Relaxed surfaces of IrNi2Re3 (Pmma)

Miller indices refer to the conventional cell with roughly a = 4.3 Å, b = 8.0 Å, c = 4.6 Å. A slab's termination, or an adsorbate's site, needn't be the most stable one. Unless it was free, the lattice is the bulk crystal's, which may come from another functional.

A (001) slab (6 Ir, 12 Ni and 18 Re atoms), relaxed in r2SCAN:
36
Lattice="4.2824 0 0 0 7.9222 0 0 0 27.0849" pbc="T T F"
Ir 3.212 0 7.389
Ni 3.212 2.66 7.481
Ni 3.212 5.262 7.481
Re 1.071 1.377 8.049
Re 1.071 6.545 8.049
Re 1.071 3.961 8.159
Re 3.212 1.385 9.639
Re 3.212 6.537 9.639
Re 3.212 3.961 9.667
Ir 1.071 0 10.42
Ni 1.071 2.654 10.501
Ni 1.071 5.268 10.501
Ni 3.212 2.651 11.934
Ni 3.212 5.272 11.934
Ir 3.212 0 11.974
Re 1.071 1.385 12.758
Re 1.071 3.961 12.803
Re 1.071 6.537 12.758
Re 3.212 1.385 14.327
Re 3.212 3.961 14.282
Re 3.212 6.537 14.327
Ir 1.071 0 15.111
Ni 1.071 2.651 15.151
Ni 1.071 5.272 15.151
Ni 3.212 2.654 16.584
Ni 3.212 5.268 16.584
Ir 3.212 0 16.665
Re 1.071 1.385 17.446
Re 1.071 3.961 17.418
Re 1.071 6.537 17.446
Re 3.212 3.961 18.926
Re 3.212 1.377 19.036
Re 3.212 6.545 19.036
Ni 1.071 2.66 19.604
Ni 1.071 5.262 19.604
Ir 1.071 0 19.695

A (100) slab (6 Ir, 12 Ni and 18 Re atoms), relaxed in r2SCAN:
36
Lattice="4.6627 0 0 0 7.9222 0 0 0 25.2259" pbc="T T F"
Ir 3.164 0 7.266
Re 0.748 1.357 7.289
Ni 3.091 2.67 7.338
Ni 3.091 5.252 7.338
Re 0.748 6.565 7.289
Re 0.712 3.961 7.403
Ir 1.585 0 9.376
Re 3.891 1.394 9.36
Ni 1.605 2.654 9.413
Re 3.891 3.961 9.427
Ni 1.605 5.268 9.413
Re 3.891 6.528 9.36
Ir 3.096 0 11.531
Re 0.781 1.387 11.54
Re 0.781 6.535 11.54
Ni 3.048 2.66 11.552
Re 0.753 3.961 11.557
Ni 3.048 5.263 11.552
Ir 1.567 0 13.695
Re 3.882 1.387 13.686
Ni 1.614 2.66 13.674
Re 3.909 3.961 13.669
Ni 1.614 5.263 13.674
Re 3.882 6.535 13.686
Ir 3.078 0 15.849
Ni 3.057 2.654 15.812
Re 0.772 3.961 15.799
Ni 3.057 5.268 15.812
Re 0.772 1.394 15.866
Re 0.772 6.528 15.866
Re 3.951 3.961 17.823
Re 3.914 1.357 17.937
Ni 1.572 2.67 17.888
Ni 1.572 5.252 17.888
Re 3.914 6.565 17.937
Ir 1.499 0 17.96

A (031) slab (10 Ir, 20 Ni and 30 Re atoms), relaxed in r2SCAN:
60
Lattice="4.2824 0 0 0 16.0756 0 0 0 24.6047" pbc="T T F"
Ir 1.071 13.355 7.362
Re 1.071 16.067 7.354
Ni 1.071 2.733 7.452
Re 1.071 5.457 7.532
Re 1.071 10.71 7.534
Ni 1.071 8.132 7.561
Re 3.212 1.432 8.034
Ni 3.212 4.006 8.034
Ir 3.212 14.777 8.002
Re 3.212 6.791 8.095
Ni 3.212 9.343 8.103
Re 3.212 12.072 8.14
Ir 1.071 1.344 9.635
Re 1.071 4.045 9.561
Re 1.071 14.676 9.606
Ni 1.071 6.8 9.688
Re 1.071 9.414 9.67
Ni 1.071 12.091 9.748
Re 3.212 5.456 10.24
Re 3.212 10.735 10.347
Ir 3.212 2.663 10.421
Ni 3.212 8.044 10.399
Ni 3.212 13.352 10.381
Re 3.212 16.033 10.38
Ni 1.071 0.081 11.944
Ir 1.071 5.424 11.91
Re 1.071 8.11 11.9
Ni 1.071 10.865 11.95
Re 1.071 13.49 11.945
Re 1.071 2.686 12.006
Re 3.212 9.486 12.599
Ni 3.212 1.307 12.655
Re 3.212 4.061 12.705
Ir 3.212 6.748 12.695
Ni 3.212 12.091 12.661
Re 3.212 14.757 12.659
Ni 1.071 4.128 14.206
Ir 1.071 9.508 14.184
Re 1.071 12.214 14.225
Ni 1.071 14.895 14.224
Re 1.071 1.436 14.258
Re 1.071 6.716 14.365
Ni 3.212 0.08 14.857
Re 3.212 2.757 14.934
Ni 3.212 5.372 14.916
Re 3.212 8.127 15.044
Ir 3.212 10.828 14.97
Re 3.212 13.571 14.999
Re 1.071 0.099 16.465
Ni 1.071 2.828 16.502
Re 1.071 5.38 16.51
Ni 1.071 8.165 16.571
Re 1.071 10.739 16.571
Ir 1.071 13.47 16.603
Ni 3.212 4.04 17.043
Re 3.212 1.461 17.07
Re 3.212 6.715 17.073
Ni 3.212 9.439 17.153
Ir 3.212 14.892 17.243
Re 3.212 12.18 17.25

A (102) slab (10 Ir, 20 Ni and 30 Re atoms), relaxed in r2SCAN:
60
Lattice="7.9222 0 0 0 9.7517 0 0 0 23.0575" pbc="T T F"
Ir 0 2.488 7.275
Re 1.387 7.234 7.308
Re 6.535 7.234 7.308
Ni 2.695 2.471 7.44
Ni 5.227 2.471 7.44
Re 3.961 7.245 7.437
Re 1.391 4.683 7.638
Re 6.531 4.683 7.638
Ir 0 9.477 7.588
Re 3.961 4.717 7.703
Ni 2.668 9.499 7.668
Ni 5.254 9.499 7.668
Re 1.372 1.318 9.236
Re 6.551 1.318 9.236
Re 3.961 1.306 9.29
Ni 2.665 6.148 9.436
Ni 5.257 6.148 9.436
Ir 0 6.178 9.367
Ir 0 3.578 9.645
Re 1.39 8.414 9.595
Re 6.532 8.414 9.595
Ni 2.655 3.648 9.656
Ni 5.268 3.648 9.656
Re 3.961 8.443 9.674
Ir 0 0.191 11.328
Ni 2.641 0.165 11.381
Ni 5.281 0.165 11.381
Re 1.378 5.084 11.398
Re 3.961 5.07 11.418
Re 6.544 5.084 11.398
Re 3.961 2.453 11.64
Re 1.378 2.439 11.66
Re 6.544 2.439 11.66
Ir 0 7.331 11.73
Ni 2.641 7.357 11.676
Ni 5.281 7.357 11.676
Ir 0 3.945 13.413
Ni 2.655 3.874 13.402
Ni 5.268 3.874 13.402
Re 3.961 8.831 13.384
Re 1.39 8.86 13.462
Re 6.532 8.86 13.462
Ni 2.665 1.374 13.621
Ni 5.257 1.374 13.621
Ir 0 1.345 13.69
Re 1.372 6.204 13.821
Re 3.961 6.217 13.768
Re 6.551 6.204 13.821
Re 1.391 2.839 15.42
Re 3.961 2.806 15.355
Re 6.531 2.839 15.42
Ni 2.668 7.775 15.39
Ni 5.254 7.775 15.39
Ir 0 7.797 15.469
Re 3.961 0.277 15.62
Ni 2.695 5.051 15.618
Ni 5.227 5.051 15.618
Re 1.387 0.288 15.75
Re 6.535 0.288 15.75
Ir 0 5.035 15.782
